Relaxed structures: HfSSe on PtTe2

In the stack, the two sheets are strained by up to about 3% to share a cell.

The stack (Hf13Pt12S13Se13Te24), relaxed in r2SCAN+rVV10:
75
Lattice="13.5125 0 0 -6.7562 11.7022 0 0 0 23.3905" pbc="T T F"
Te 2.252 0 6.968
Te 9.008 0.001 6.969
Te -1.126 1.951 6.968
Te 5.631 1.951 6.967
Te 2.253 3.9 6.968
Te 9.008 3.902 6.967
Te -1.126 5.851 6.969
Te 5.63 5.85 6.966
Te 2.253 7.801 6.969
Te 9.007 7.801 6.968
Te -1.126 9.752 6.97
Te 5.63 9.751 6.968
Pt 0 -0.001 8.403
Pt 6.757 0 8.406
Pt 3.38 1.95 8.405
Pt 10.134 1.951 8.404
Pt 0 3.902 8.404
Pt 6.757 3.901 8.405
Pt -3.379 5.853 8.405
Pt 3.378 5.851 8.405
Pt 0 7.802 8.407
Pt 6.755 7.801 8.405
Pt -3.377 9.752 8.406
Pt 3.377 9.751 8.406
Te 11.256 0.003 9.833
Te 1.129 1.948 9.831
Te 7.882 1.955 9.844
Te -2.25 3.905 9.837
Te 4.508 3.899 9.844
Te 1.131 5.851 9.842
Te 7.88 5.851 9.846
Te -2.252 7.801 9.845
Te 4.502 7.8 9.844
Te 7.877 9.747 9.838
Te 1.125 9.753 9.845
Te -2.252 11.699 9.842
Se 8.106 0.467 13.418
Se 4.468 1.374 13.419
Se 0.828 2.273 13.434
Se 10.7 3.166 13.427
Se 7.065 4.07 13.413
Se 3.427 4.974 13.417
Se -0.214 5.871 13.42
Se -3.848 6.77 13.415
Se 6.03 7.671 13.417
Se 2.39 8.57 13.415
Se -1.248 9.473 13.414
Se -4.882 10.374 13.425
Se 4.991 11.269 13.431
Hf 0.31 0.171 15.006
Hf 10.186 1.07 15.007
Hf 6.547 1.971 15.007
Hf 2.908 2.87 15.006
Hf -0.73 3.769 15.006
Hf 9.145 4.671 15.006
Hf 5.507 5.571 15.006
Hf 1.869 6.47 15.008
Hf -1.77 7.371 15.008
Hf 8.105 8.273 15.007
Hf 4.469 9.172 15.007
Hf 0.831 10.072 15.008
Hf -2.809 10.973 15.008
S 2.39 0.771 16.366
S 12.262 1.67 16.367
S 8.623 2.57 16.365
S 4.988 3.472 16.365
S 1.35 4.375 16.366
S -2.29 5.271 16.366
S 7.585 6.17 16.365
S 3.947 7.071 16.366
S 0.311 7.973 16.364
S -3.326 8.872 16.365
S 6.548 9.77 16.366
S 2.908 10.669 16.365
S -0.73 11.572 16.365
